Relaxed point defects in SnSbSe2Cl (Pnma)

Each is one defect in a periodic cell, named by the atoms that it adds and removes. Nearby atoms may have rearranged, and its site needn't be the most stable one. Unless it was free, the lattice is the bulk crystal's, which may come from another functional.

One interstitial Sn atom (Cl12Sb12Se24Sn13, charge +4), loosely relaxed in r2SCAN+rVV10:
61
Lattice="0 11.7789 0 0 0 11.8636 12.6251 0 0" pbc="T T T"
Se 11.415 0.956 0.465
Sn 4.26 4.866 0.594
Se 11.071 4.882 0.597
Se 11.069 8.836 0.599
Sn 4.27 8.877 0.563
Sn 3.749 0.993 0.852
Cl 6.216 1.005 1.549
Cl 6.713 4.798 1.514
Cl 6.729 8.963 1.475
Sn 9.026 0.959 1.7
Sb 12.327 3.02 1.979
Sb 12.336 10.687 1.98
Sb 12.104 6.853 2.055
Se 3.619 6.885 2.401
Se 3.373 3.058 2.619
Se 3.381 10.695 2.602
Se 10.033 2.843 3.467
Se 10.052 10.876 3.483
Se 9.943 6.869 3.598
Sb 5.771 6.883 3.904
Sb 5.639 2.982 3.98
Sb 5.637 10.784 3.97
Cl 0.366 4.861 4.371
Cl 0.362 8.866 4.393
Cl 0.479 0.988 4.454
Se 4.712 0.988 5.482
Sn 10.742 0.982 5.505
Se 4.764 4.997 5.479
Sn 10.624 4.963 5.454
Se 4.769 8.776 5.477
Sn 10.628 8.765 5.47
Sn 2.048 2.984 6.426
Sn 2.036 6.891 6.408
Sn 2.054 10.783 6.427
Se 7.928 2.956 6.485
Se 7.948 10.772 6.489
Se 8.04 6.856 6.609
Cl 12.019 6.842 7.158
Cl 12.237 2.951 7.4
Cl 12.241 10.814 7.397
Sb 6.83 0.968 7.848
Sb 6.871 4.89 7.964
Sb 6.89 8.834 7.961
Se 2.781 0.995 8.26
Se 2.638 4.966 8.285
Se 2.635 8.802 8.298
Se 9.116 0.966 9.373
Se 9.044 4.909 9.562
Se 9.042 8.809 9.583
Sb 0.629 1.004 9.688
Sb 0.519 4.986 9.856
Sb 0.515 8.795 9.862
Cl 5.985 2.861 10.346
Cl 5.888 6.858 10.446
Cl 5.97 10.868 10.356
Sn 8.351 2.883 11.121
Sn 8.334 10.836 11.13
Se 1.622 2.991 11.215
Se 1.62 10.794 11.219
Se 1.632 6.886 11.32
Sn 8.225 6.849 11.511

One interstitial Sn atom (Cl12Sb12Se24Sn13, charge +2), relaxed in r2SCAN+rVV10:
61
Lattice="0 11.7789 0 0 0 11.8636 12.6251 0 0" pbc="T T T"
Se 11.249 0.952 0.541
Sn 4.268 4.866 0.602
Se 11.085 4.895 0.592
Se 11.085 8.815 0.6
Sn 4.28 8.905 0.587
Sn 3.515 1.001 0.909
Cl 5.992 1.028 1.339
Cl 6.708 8.969 1.539
Cl 6.698 4.816 1.551
Sn 8.847 0.935 1.931
Sb 12.269 3.007 2.005
Sb 12.291 10.688 2.006
Sb 12.125 6.85 2.061
Se 3.625 6.891 2.388
Se 3.339 3.098 2.648
Se 3.343 10.674 2.639
Se 10.073 2.927 3.533
Se 10.097 10.767 3.545
Se 9.966 6.848 3.586
Sb 5.802 6.888 3.881
Sb 5.631 2.95 3.951
Sb 5.628 10.822 3.953
Cl 0.387 4.857 4.385
Cl 0.393 8.845 4.393
Cl 0.473 0.975 4.46
Se 4.785 4.981 5.43
Se 4.779 8.794 5.433
Se 4.673 0.997 5.477
Sn 10.732 0.963 5.508
Sn 10.646 4.966 5.498
Sn 10.645 8.714 5.518
Se 7.931 2.973 6.428
Sn 2.098 6.866 6.443
Sn 2.067 10.766 6.448
Se 7.944 10.771 6.424
Sn 2.073 2.986 6.466
Se 8.034 6.872 6.49
Cl 12.134 6.847 7.21
Cl 12.25 2.946 7.418
Cl 12.247 10.796 7.409
Sb 6.907 0.982 7.865
Sb 6.92 4.92 7.917
Sb 6.93 8.83 7.915
Se 2.768 0.98 8.292
Se 2.684 4.949 8.337
Se 2.673 8.802 8.324
Se 9.153 0.983 9.319
Se 9.084 4.939 9.497
Se 9.078 8.82 9.506
Sb 0.611 0.99 9.713
Sb 0.535 4.999 9.876
Sb 0.535 8.754 9.872
Cl 6.007 2.931 10.211
Cl 5.995 10.843 10.243
Cl 5.899 6.878 10.46
Sn 8.372 2.907 11.124
Sn 8.367 10.849 11.125
Se 1.592 2.978 11.225
Se 1.587 10.771 11.224
Se 1.675 6.875 11.352
Sn 8.287 6.871 11.412

One interstitial Sn atom (Cl12Sb12Se24Sn13, charge +3, atomic moments summing to 0.7 μB), relaxed in r2SCAN+rVV10:
61
Lattice="0 11.7789 0 0 0 11.8636 12.6251 0 0" pbc="T T T"
Se 11.371 0.959 0.496
Sn 4.26 4.869 0.598
Se 11.074 4.889 0.591
Se 11.072 8.83 0.591
Sn 4.268 8.882 0.572
Sn 3.687 0.995 0.84
Cl 6.142 1.01 1.501
Cl 6.703 4.812 1.532
Cl 6.715 8.951 1.501
Sn 8.967 0.957 1.791
Sb 12.311 3.022 1.989
Sb 12.109 6.856 2.045
Sb 12.319 10.684 1.991
Se 3.614 6.885 2.402
Se 3.364 3.063 2.618
Se 3.367 10.693 2.601
Se 10.069 2.893 3.504
Se 10.086 10.82 3.518
Se 9.954 6.864 3.59
Sb 5.773 6.882 3.905
Sb 5.634 2.97 3.97
Sb 5.628 10.793 3.96
Cl 0.475 0.985 4.44
Cl 0.375 4.87 4.383
Cl 0.378 8.853 4.401
Se 4.695 0.989 5.474
Sn 10.738 0.977 5.504
Se 4.757 4.985 5.462
Sn 10.632 4.971 5.475
Sn 10.637 8.747 5.492
Se 4.757 8.784 5.459
Sn 2.057 2.987 6.436
Sn 2.057 6.882 6.413
Sn 2.058 10.778 6.428
Se 7.929 2.959 6.465
Se 7.944 10.767 6.464
Se 8.022 6.86 6.564
Cl 12.071 6.844 7.19
Cl 12.242 2.951 7.398
Cl 12.245 10.809 7.395
Sb 6.865 0.97 7.857
Sb 6.887 4.898 7.949
Sb 6.9 8.834 7.949
Se 2.774 0.991 8.267
Se 2.655 4.959 8.302
Se 2.651 8.804 8.301
Se 9.127 0.971 9.354
Se 9.054 4.925 9.536
Se 9.049 8.804 9.551
Sb 0.625 0.999 9.697
Sb 0.525 4.991 9.858
Sb 0.524 8.781 9.857
Cl 5.991 2.885 10.32
Cl 5.971 10.862 10.338
Cl 5.891 6.863 10.45
Sn 8.366 2.896 11.128
Sn 8.349 10.834 11.134
Se 1.612 2.989 11.213
Se 1.609 10.782 11.214
Se 1.646 6.883 11.326
Sn 8.245 6.855 11.482

Cl in place of one Se atom (Cl13Sb12Se23Sn12, charge +1), relaxed in r2SCAN+rVV10:
60
Lattice="0 11.7789 0 0 0 11.8636 12.6251 0 0" pbc="T T T"
Sn 4.268 0.98 0.547
Se 11.022 0.972 0.524
Sn 4.293 4.9 0.512
Se 10.999 4.901 0.54
Sn 4.291 8.845 0.514
Se 11.005 8.83 0.537
Cl 6.797 4.835 1.408
Cl 6.789 8.905 1.417
Cl 6.696 0.979 1.547
Sb 12.035 2.933 2
Sb 12.018 6.865 2.009
Sb 12.041 10.795 2.001
Se 3.619 2.944 2.427
Se 3.69 6.872 2.379
Se 3.613 10.797 2.43
Se 9.887 2.927 3.517
Se 9.877 6.864 3.541
Se 9.892 10.794 3.517
Sb 5.797 3.019 3.866
Sb 5.793 10.728 3.868
Sb 5.814 6.873 3.956
Cl 0.38 0.98 4.393
Cl 0.349 4.903 4.429
Cl 0.356 8.831 4.437
Se 4.782 0.989 5.349
Sn 10.6 0.973 5.369
Se 4.732 4.925 5.366
Sn 10.568 4.891 5.374
Se 4.73 8.82 5.366
Sn 10.574 8.833 5.377
Se 7.948 2.911 6.538
Sn 2.025 2.96 6.488
Sn 2.023 6.876 6.474
Sn 2.024 10.794 6.487
Se 7.942 10.806 6.53
Se 7.929 6.857 6.571
Cl 12.257 2.948 7.444
Cl 12.24 6.87 7.438
Cl 12.255 10.8 7.444
Sb 6.555 0.969 7.588
Sb 6.882 4.881 8.005
Sb 6.881 8.837 8.001
Se 2.742 0.988 8.328
Se 2.74 4.917 8.329
Se 2.735 8.837 8.326
Cl 8.779 0.973 9.523
Se 9.034 4.858 9.511
Se 9.035 8.872 9.503
Sb 0.608 0.987 9.876
Sb 0.6 4.913 9.856
Sb 0.595 8.836 9.856
Cl 5.913 2.912 10.388
Cl 5.932 6.866 10.383
Cl 5.916 10.816 10.383
Se 1.641 2.955 11.327
Se 1.625 6.875 11.326
Sn 8.38 6.868 11.348
Se 1.639 10.793 11.323
Sn 8.279 2.966 11.413
Sn 8.281 10.766 11.407

Cl in place of one Sb atom (Cl13Sb11Se24Sn12, charge +2), loosely relaxed in r2SCAN+rVV10:
60
Lattice="0 11.7789 0 0 0 11.8636 12.6251 0 0" pbc="T T T"
Sn 4.265 1.064 0.434
Sn 4.207 4.965 0.503
Sn 4.14 8.884 0.532
Se 11.082 4.852 0.577
Se 10.96 8.7 0.638
Se 10.568 0.974 0.88
Cl 6.628 5.018 1.497
Cl 6.569 8.813 1.512
Cl 6.614 1.094 1.596
Sb 12.263 2.899 1.87
Sb 12.186 6.801 1.983
Sb 12.001 10.634 2.103
Se 3.472 10.895 2.331
Se 3.497 3.012 2.362
Se 3.486 6.898 2.401
Se 10.104 2.836 3.477
Se 9.943 6.803 3.582
Se 9.872 10.718 3.592
Sb 5.628 3.045 3.863
Sb 5.63 6.938 3.944
Sb 5.603 10.872 3.865
Cl 0.434 4.749 4.238
Cl 0.374 8.833 4.296
Cl 0.428 0.855 4.412
Sn 10.643 4.842 5.114
Se 4.856 1.077 5.431
Se 4.64 8.918 5.414
Sn 10.678 0.933 5.467
Se 4.709 4.982 5.47
Sn 10.568 8.8 5.501
Se 8.614 3.685 6.224
Sn 2.025 6.693 6.342
Sn 2.132 2.848 6.373
Sn 2.059 10.686 6.351
Se 7.867 10.752 6.498
Se 7.842 7.173 6.596
Cl 11.8 6.324 6.968
Cl 12.213 2.921 7.19
Cl 12.196 10.727 7.384
Cl 7.89 0.643 7.914
Sb 7.191 5.007 7.935
Sb 6.758 8.976 8.143
Se 2.801 0.886 8.227
Se 2.518 8.673 8.235
Se 2.615 4.85 8.292
Sb 0.582 0.916 9.557
Se 9.191 4.979 9.617
Se 8.945 8.996 9.609
Sb 0.466 4.856 9.819
Sb 0.412 8.728 9.793
Cl 6.051 2.871 10.335
Cl 5.939 6.847 10.307
Se 9.951 0.953 10.453
Cl 5.925 10.978 10.553
Se 1.489 2.844 11.201
Se 1.362 10.747 11.19
Se 1.524 6.82 11.291
Sn 8.306 6.935 11.382
Sn 8.244 3.153 11.568
Sn 8.205 10.687 11.677

Cl in place of one Sb atom (Cl13Sb11Se24Sn12, charge -2), loosely relaxed in r2SCAN+rVV10:
60
Lattice="0 11.7789 0 0 0 11.8636 12.6251 0 0" pbc="T T T"
Sn 4.287 0.965 0.547
Se 11.151 0.977 0.486
Se 11.109 4.875 0.54
Se 11.121 8.851 0.537
Sn 4.217 4.868 0.613
Sn 4.214 8.826 0.605
Cl 6.627 5.007 1.616
Cl 6.62 8.693 1.618
Cl 6.704 0.972 1.65
Sb 12.168 2.96 2.013
Sb 12.18 10.767 2.009
Sb 11.993 6.856 2.129
Se 3.526 2.897 2.419
Se 3.526 10.812 2.406
Se 3.48 6.851 2.454
Se 9.968 2.916 3.444
Se 9.69 6.86 3.396
Se 9.981 10.806 3.436
Sb 5.725 2.955 3.989
Sb 5.613 6.861 3.992
Sb 5.726 10.76 3.98
Cl 0.425 4.891 4.14
Cl 0.443 8.85 4.122
Cl 0.345 0.979 4.445
Sn 10.337 4.891 5.349
Sn 10.361 8.824 5.331
Sn 10.482 0.967 5.379
Se 4.578 4.876 5.416
Se 4.571 8.842 5.407
Se 4.919 0.961 5.537
Se 8.029 10.294 5.941
Se 8.032 3.39 5.966
Sn 1.988 2.972 6.376
Sn 1.926 6.889 6.426
Sn 2.003 10.816 6.383
Se 7.718 6.846 6.614
Cl 12.197 2.963 7.383
Cl 12.207 10.794 7.389
Cl 12.205 6.881 7.528
Sb 6.921 4.695 7.872
Sb 6.926 9.002 7.862
Se 2.709 1.007 8.217
Se 2.667 4.93 8.252
Se 2.671 8.84 8.251
Cl 7.814 0.956 8.382
Se 9.049 4.754 9.472
Se 9.053 8.95 9.469
Sb 0.604 0.997 9.807
Sb 0.559 4.919 9.828
Sb 0.56 8.859 9.822
Se 9.312 0.961 10.036
Cl 5.963 6.851 10.3
Cl 5.968 2.89 10.606
Cl 5.953 10.787 10.632
Se 1.699 2.957 11.218
Sn 8.37 6.849 11.164
Se 1.633 6.886 11.241
Se 1.699 10.816 11.216
Sn 8.319 3.062 11.625
Sn 8.32 10.631 11.629

Cl in place of one Sb atom (Cl13Sb11Se24Sn12, charge -4), loosely relaxed in r2SCAN+rVV10:
60
Lattice="0 11.7789 0 0 0 11.8636 12.6251 0 0" pbc="T T T"
Sn 4.41 1.017 0.52
Sn 4.323 4.961 0.532
Se 11.203 1.007 0.632
Se 11.092 4.902 0.631
Se 11.156 8.846 0.622
Sn 4.327 8.875 0.647
Cl 6.705 5.047 1.515
Cl 6.749 1.122 1.746
Cl 6.684 8.718 1.79
Sb 12.199 2.993 2.1
Sb 12.26 10.781 2.057
Sb 12.065 6.86 2.188
Se 3.599 3.024 2.349
Se 3.576 10.862 2.393
Se 3.539 6.874 2.468
Se 9.993 2.914 3.523
Se 9.79 6.88 3.474
Se 10.057 10.806 3.48
Sb 5.763 3.062 3.935
Sb 5.703 6.862 3.984
Sb 5.793 10.882 3.966
Cl 0.516 8.847 4.323
Cl 0.436 4.95 4.407
Cl 0.426 0.977 4.496
Sn 10.542 0.958 5.426
Se 4.826 1.124 5.38
Sn 10.378 8.845 5.415
Se 4.667 8.878 5.375
Se 4.616 4.925 5.464
Sn 10.198 4.873 5.513
Se 8.052 10.387 5.949
Se 8.045 3.041 6.184
Sn 1.976 3.006 6.407
Se 7.892 6.746 6.386
Sn 1.931 6.905 6.402
Sn 2.152 10.855 6.544
Cl 12.173 3 7.423
Cl 12.212 6.879 7.528
Cl 12.299 10.805 7.455
Sb 6.738 9.049 7.696
Sb 6.987 4.744 7.762
Cl 5.407 11.171 8.037
Se 2.619 1.11 8.331
Se 2.651 4.957 8.281
Se 2.676 8.811 8.325
Se 9.027 8.976 9.311
Se 8.979 1.01 9.367
Se 9.129 4.914 9.38
Sb 0.484 1.043 9.878
Sb 0.555 4.948 9.876
Sb 0.547 8.862 9.862
Cl 6.002 6.925 10.296
Cl 5.949 2.981 10.495
Cl 6.071 10.733 11.05
Sn 8.427 6.981 11.106
Sn 8.498 2.868 11.174
Se 1.671 10.848 11.226
Sn 8.684 10.935 11.204
Se 1.652 2.985 11.283
Se 1.64 6.902 11.287

Cl in place of one Sb atom (Cl13Sb11Se24Sn12, charge -3, atomic moments summing to 0.7 μB), relaxed in r2SCAN+rVV10:
60
Lattice="0 11.7789 0 0 0 11.8636 12.6251 0 0" pbc="T T T"
Sn 4.393 4.939 0.453
Sn 4.484 0.968 0.567
Sn 4.408 8.89 0.646
Se 11.026 8.898 0.649
Se 11.056 0.992 0.667
Se 10.977 4.898 0.678
Cl 6.78 5.008 1.414
Cl 6.811 1.092 1.767
Cl 6.738 8.736 1.794
Sb 12.104 2.991 2.115
Sb 12.176 10.799 2.082
Sb 11.955 6.878 2.212
Se 3.665 2.999 2.292
Se 3.601 6.871 2.381
Se 3.631 10.841 2.433
Se 9.723 6.911 3.543
Se 10.001 10.832 3.541
Se 9.943 2.909 3.594
Sb 5.805 3.056 3.929
Sb 5.743 6.826 3.95
Sb 5.866 10.882 4.003
Cl 0.438 8.843 4.331
Cl 0.376 4.976 4.374
Cl 0.424 0.978 4.513
Se 4.88 1.129 5.39
Se 4.595 4.92 5.419
Se 4.71 8.831 5.371
Sn 10.597 0.965 5.481
Sn 10.221 4.876 5.534
Sn 10.391 8.885 5.456
Se 8.013 10.487 6.069
Se 8.016 3.07 6.255
Sn 1.922 3.031 6.44
Se 7.849 6.784 6.399
Sn 1.895 6.922 6.467
Sn 2.323 10.874 6.693
Cl 12.124 3.034 7.417
Cl 12.171 6.885 7.543
Cl 12.345 10.817 7.517
Sb 6.663 8.998 7.627
Sb 6.893 4.786 7.757
Cl 5.1 11.077 8.014
Se 2.615 4.967 8.327
Se 2.58 1.2 8.412
Se 2.644 8.76 8.422
Se 9.074 1.08 9.117
Se 9.16 8.805 9.153
Se 9.099 4.919 9.33
Sb 0.421 1.057 9.898
Sb 0.518 4.96 9.927
Sb 0.476 8.867 9.888
Cl 6.048 6.943 10.307
Cl 6.035 2.899 10.448
Sn 8.987 10.884 10.764
Sn 8.547 2.855 11.049
Cl 6.512 10.734 10.965
Sn 8.474 6.955 11.093
Se 1.581 10.865 11.259
Se 1.566 2.99 11.353
Se 1.546 6.919 11.37

Cl in place of one Sn atom (Cl13Sb12Se24Sn11, charge +1), loosely relaxed in r2SCAN+rVV10:
60
Lattice="0 11.7789 0 0 0 11.8636 12.6251 0 0" pbc="T T T"
Sn 4.358 4.692 0.428
Sn 4.311 9.125 0.421
Se 11.084 0.973 0.533
Se 11.018 4.896 0.525
Se 11.003 8.833 0.519
Cl 3.255 0.95 1.486
Cl 6.76 4.846 1.491
Cl 6.72 8.948 1.476
Sb 12.093 2.945 1.996
Se 3.597 6.892 1.954
Sb 12.017 6.868 1.997
Sb 12.089 10.775 1.986
Cl 6.832 1.024 2.055
Se 3.623 10.591 2.863
Se 3.685 3.327 2.95
Se 9.932 2.943 3.513
Sb 5.639 6.931 3.524
Se 9.861 6.866 3.503
Se 9.931 10.777 3.511
Sb 6.141 2.863 3.903
Sb 6.062 10.898 3.935
Cl 0.364 0.979 4.375
Cl 0.362 4.916 4.394
Cl 0.367 8.825 4.43
Se 4.396 4.858 4.786
Se 4.327 8.941 4.764
Se 4.991 1.021 5.396
Sn 10.603 0.969 5.363
Sn 10.568 4.913 5.368
Sn 10.566 8.816 5.373
Se 7.581 6.842 6.431
Sn 2.043 2.911 6.502
Se 7.957 2.999 6.55
Sn 2.002 6.874 6.459
Se 7.895 10.688 6.522
Sn 2.044 10.846 6.499
Cl 12.256 2.922 7.398
Cl 12.236 6.863 7.39
Cl 12.262 10.832 7.417
Sb 6.926 0.961 7.962
Sb 6.856 4.874 8.074
Sb 6.834 8.809 8.067
Se 2.733 4.909 8.287
Se 2.715 8.846 8.279
Se 2.793 0.992 8.359
Se 9.18 0.959 9.366
Se 9.042 4.937 9.491
Se 9.026 8.778 9.474
Sb 0.583 4.899 9.834
Sb 0.55 8.839 9.813
Sb 0.646 0.998 9.893
Cl 6.023 2.815 10.334
Cl 6.002 10.892 10.313
Cl 5.884 6.854 10.46
Sn 8.438 2.856 11.273
Se 1.656 3 11.325
Se 1.602 6.883 11.253
Se 1.613 10.743 11.297
Sn 8.423 10.844 11.264
Sn 8.355 6.856 11.417

Cl in place of one Sn atom (Cl13Sb12Se24Sn11, charge -1), loosely relaxed in r2SCAN+rVV10:
60
Lattice="0 11.7789 0 0 0 11.8636 12.6251 0 0" pbc="T T T"
Sn 4.407 8.867 0.317
Se 11.084 0.972 0.522
Sn 4.25 4.925 0.584
Se 11.05 4.88 0.558
Se 11.031 8.818 0.558
Cl 6.793 8.889 1.342
Cl 6.701 4.904 1.481
Cl 3.072 0.653 2.038
Cl 6.543 0.972 2.002
Sb 12.14 2.922 1.985
Sb 12.083 6.852 2.009
Sb 12.122 10.784 1.974
Se 3.65 7.049 2.36
Se 3.323 3.421 2.585
Se 3.404 10.222 2.55
Se 9.967 2.921 3.493
Se 9.931 6.852 3.522
Se 9.957 10.791 3.487
Sb 5.588 2.949 3.745
Sb 5.75 10.781 3.891
Sb 5.758 6.912 4.001
Cl 0.394 4.894 4.415
Cl 0.397 8.828 4.391
Cl 0.403 0.968 4.462
Se 4.643 0.941 5.258
Sn 10.592 0.967 5.352
Sn 10.606 4.878 5.376
Sn 10.614 8.828 5.365
Se 4.777 5.025 5.499
Se 4.773 8.803 5.535
Se 7.906 2.954 6.407
Sn 2.09 6.861 6.423
Se 7.936 10.802 6.424
Sn 2.064 2.953 6.465
Se 8.04 6.901 6.506
Sn 2.058 10.776 6.474
Cl 12.267 2.943 7.411
Cl 12.236 6.862 7.365
Cl 12.254 10.78 7.439
Sb 6.932 1.007 7.913
Sb 6.908 4.917 7.883
Sb 6.928 8.853 7.92
Se 2.75 0.975 8.304
Se 2.721 4.921 8.315
Se 2.723 8.808 8.329
Se 9.113 0.997 9.372
Se 9.102 4.89 9.435
Se 9.095 8.892 9.488
Sb 0.566 8.826 9.831
Sb 0.612 0.979 9.851
Sb 0.583 4.893 9.854
Cl 5.948 2.93 10.196
Cl 5.991 6.867 10.306
Cl 5.945 10.889 10.286
Sn 8.311 2.931 11.227
Se 1.676 2.944 11.287
Se 1.622 6.87 11.305
Sn 8.415 6.871 11.282
Se 1.635 10.764 11.273
Sn 8.33 10.866 11.291

Cl in place of one Sn atom (Cl13Sb12Se24Sn11, charge -3), loosely relaxed in r2SCAN+rVV10:
60
Lattice="0 11.7789 0 0 0 11.8636 12.6251 0 0" pbc="T T T"
Se 11.118 0.966 0.479
Se 11.074 4.886 0.535
Se 11.064 8.821 0.545
Sn 4.108 4.758 0.802
Sn 4.102 9.193 0.795
Cl 6.611 4.864 1.528
Cl 6.598 8.978 1.538
Sb 12.17 2.922 1.945
Sb 12.181 10.79 1.928
Sb 12.123 6.851 1.989
Cl 6.707 0.993 2.169
Se 3.559 6.935 2.502
Se 3.392 3.031 2.712
Se 3.355 10.753 2.823
Se 9.986 2.916 3.424
Se 9.996 10.795 3.423
Se 9.942 6.851 3.468
Sb 5.636 2.935 3.86
Sb 5.622 10.858 3.908
Sb 5.682 6.908 4.063
Cl 0.38 4.88 4.28
Cl 0.377 8.839 4.288
Cl 0.402 0.974 4.358
Sn 10.59 0.968 5.291
Sn 10.609 4.885 5.339
Sn 10.605 8.824 5.325
Se 4.821 1.028 5.532
Se 4.827 5.016 5.639
Se 4.825 8.765 5.685
Sn 2.055 2.97 6.411
Sn 2.105 6.865 6.362
Sn 2.039 10.768 6.422
Se 8.07 2.966 6.529
Se 8.066 10.781 6.53
Se 8.15 6.862 6.566
Cl 12.143 6.844 7.116
Cl 12.205 2.964 7.304
Cl 12.188 10.776 7.317
Sb 6.998 0.986 7.938
Sb 6.963 4.918 7.927
Sb 6.98 8.821 7.938
Se 2.674 0.981 8.24
Se 2.628 4.939 8.279
Se 2.579 8.79 8.281
Se 9.154 0.995 9.483
Se 9.093 4.905 9.587
Se 9.127 8.843 9.577
Sb 0.569 0.986 9.831
Sb 0.425 8.764 9.845
Sb 0.498 4.944 9.867
Cl 5.989 2.949 10.213
Cl 6.022 10.769 10.156
Cl 5.928 6.891 10.363
Se 1.642 10.735 11.135
Se 1.69 2.972 11.172
Sn 8.286 2.902 11.335
Se 1.634 6.878 11.283
Sn 8.304 10.843 11.316
Sn 8.294 6.883 11.365
Cl 3.747 0.851 11.825

Cl in place of one Sn atom (Cl13Sb12Se24Sn11, charge -2, atomic moments summing to 0.7 μB), loosely relaxed in r2SCAN+rVV10:
60
Lattice="0 11.7789 0 0 0 11.8636 12.6251 0 0" pbc="T T T"
Cl 3.852 0.627 0.351
Se 11.087 0.947 0.489
Se 11.054 4.859 0.534
Se 11.015 8.779 0.539
Sn 4.207 9.08 0.636
Sn 4.141 4.832 0.736
Cl 6.633 4.923 1.529
Cl 6.655 8.99 1.521
Sb 12.131 10.751 1.92
Sb 12.137 2.9 1.966
Sb 12.094 6.825 1.98
Cl 6.754 1.081 2.13
Se 3.558 6.996 2.452
Se 3.463 10.823 2.625
Se 3.372 3.145 2.689
Se 9.957 2.908 3.45
Se 9.963 10.761 3.444
Se 9.935 6.827 3.495
Sb 5.619 3.041 3.844
Sb 5.773 10.964 3.863
Sb 5.688 6.988 4.018
Cl 0.381 4.852 4.322
Cl 0.399 8.819 4.335
Cl 0.394 0.949 4.361
Sn 10.587 0.946 5.294
Sn 10.612 8.803 5.328
Se 4.812 1.065 5.444
Sn 10.61 4.859 5.354
Se 4.756 8.925 5.501
Se 4.814 5.114 5.608
Sn 2.08 2.902 6.439
Sn 2.095 6.817 6.36
Sn 2.045 10.752 6.442
Se 8.03 2.999 6.509
Se 8.031 10.812 6.514
Se 8.092 6.9 6.571
Cl 12.192 6.794 7.224
Cl 12.253 2.903 7.356
Cl 12.222 10.773 7.382
Sb 6.97 1.021 7.935
Sb 6.924 4.938 7.926
Sb 6.941 8.859 7.935
Se 2.729 0.929 8.298
Se 2.686 4.887 8.282
Se 2.619 8.762 8.275
Se 9.116 1.023 9.475
Se 9.054 4.923 9.569
Se 9.062 8.875 9.554
Sb 0.587 0.941 9.835
Sb 0.562 4.855 9.849
Sb 0.432 8.713 9.774
Cl 5.995 10.839 10.193
Cl 5.932 2.919 10.31
Cl 5.914 6.912 10.376
Se 1.692 2.913 11.237
Se 1.541 10.638 11.172
Sn 8.268 2.93 11.335
Se 1.616 6.844 11.256
Sn 8.288 10.876 11.317
Sn 8.291 6.895 11.361

Se in place of one Sb atom (Cl12Sb11Se25Sn12, charge +1), relaxed in r2SCAN+rVV10:
60
Lattice="0 11.7789 0 0 0 11.8636 12.6251 0 0" pbc="T T T"
Sn 4.223 0.987 0.5
Se 10.93 0.976 0.5
Sn 4.235 4.925 0.537
Se 10.984 4.928 0.543
Sn 4.227 8.826 0.54
Se 10.979 8.803 0.54
Cl 6.699 4.911 1.434
Cl 6.697 8.837 1.425
Cl 6.651 0.985 1.489
Sb 12 2.932 1.959
Sb 12.041 6.866 2.012
Sb 11.996 10.796 1.957
Se 3.556 2.955 2.387
Se 3.602 6.876 2.434
Se 3.555 10.795 2.389
Se 9.858 2.93 3.498
Se 9.885 6.857 3.544
Se 9.855 10.786 3.494
Sb 5.702 2.93 3.889
Sb 5.704 10.818 3.886
Sb 5.769 6.876 3.953
Cl 0.392 0.976 4.363
Cl 0.329 4.874 4.411
Cl 0.319 8.856 4.419
Sn 10.616 0.967 5.317
Se 4.771 0.983 5.414
Se 4.776 4.896 5.412
Sn 10.557 4.879 5.361
Sn 10.545 8.833 5.358
Se 4.773 8.857 5.408
Sn 2.041 2.948 6.468
Sn 2.018 6.878 6.452
Sn 2.041 10.806 6.465
Se 8.068 2.83 6.595
Se 7.927 6.862 6.593
Se 8.093 10.891 6.602
Cl 12.24 2.949 7.412
Cl 12.205 6.874 7.365
Cl 12.24 10.793 7.411
Se 7.371 0.973 7.976
Sb 6.894 4.873 8.043
Sb 6.902 8.856 8.041
Se 2.73 0.987 8.326
Se 2.709 4.925 8.318
Se 2.708 8.83 8.317
Se 9.057 4.872 9.519
Se 9.056 8.856 9.527
Se 9.139 0.981 9.57
Sb 0.567 0.989 9.797
Sb 0.56 4.924 9.824
Sb 0.56 8.83 9.825
Cl 5.932 6.865 10.217
Cl 5.931 10.843 10.343
Cl 5.928 2.892 10.351
Se 1.56 2.951 11.296
Se 1.581 6.875 11.312
Sn 8.343 6.864 11.337
Se 1.558 10.8 11.294
Sn 8.265 3 11.444
Sn 8.261 10.737 11.445

Sb in place of one Cl atom (Cl11Sb13Se24Sn12, charge +2), relaxed in r2SCAN+rVV10:
60
Lattice="0 11.7789 0 0 0 11.8636 12.6251 0 0" pbc="T T T"
Se 11.038 0.967 0.387
Se 10.978 4.917 0.544
Sn 4.283 8.849 0.549
Sn 4.266 4.898 0.572
Se 10.976 8.804 0.559
Sn 5.003 1.006 1.104
Cl 6.71 4.827 1.487
Cl 6.729 8.905 1.467
Sb 12.05 2.921 1.886
Sb 12.049 10.793 1.906
Sb 8.335 0.982 2.009
Sb 12.039 6.857 2.039
Se 3.606 6.884 2.428
Se 3.673 10.865 2.434
Se 3.642 2.886 2.452
Se 9.767 2.886 3.407
Se 9.78 10.831 3.422
Se 9.906 6.852 3.611
Sb 5.793 2.892 4.044
Sb 5.731 6.876 3.987
Sb 5.797 10.845 4.045
Cl 0.284 4.79 4.311
Cl 0.276 8.923 4.323
Cl 0.269 0.977 4.376
Sn 10.539 0.981 5.387
Se 4.697 0.976 5.452
Se 4.702 5.02 5.509
Sn 10.617 4.968 5.502
Se 4.711 8.745 5.51
Sn 10.606 8.736 5.509
Sn 2.166 6.872 6.352
Se 7.867 2.943 6.494
Sn 1.993 2.959 6.462
Sn 1.977 10.788 6.456
Se 7.895 10.774 6.523
Se 8.007 6.85 6.571
Cl 11.954 6.848 7.119
Cl 12.185 2.943 7.408
Cl 12.17 10.798 7.406
Sb 6.776 0.974 7.893
Sb 6.8 4.921 7.92
Sb 6.824 8.803 7.939
Se 2.681 0.98 8.304
Se 2.65 4.938 8.291
Se 2.644 8.812 8.288
Se 8.983 0.976 9.401
Se 8.962 4.892 9.544
Se 8.961 8.851 9.574
Sb 0.548 0.981 9.803
Sb 0.533 4.944 9.873
Sb 0.536 8.801 9.878
Cl 5.859 2.948 10.267
Cl 5.832 10.811 10.283
Cl 5.863 6.862 10.439
Sn 8.241 2.904 11.19
Sn 8.221 10.844 11.202
Se 1.559 2.957 11.297
Se 1.616 6.871 11.333
Se 1.567 10.786 11.296
Sn 8.248 6.861 11.477
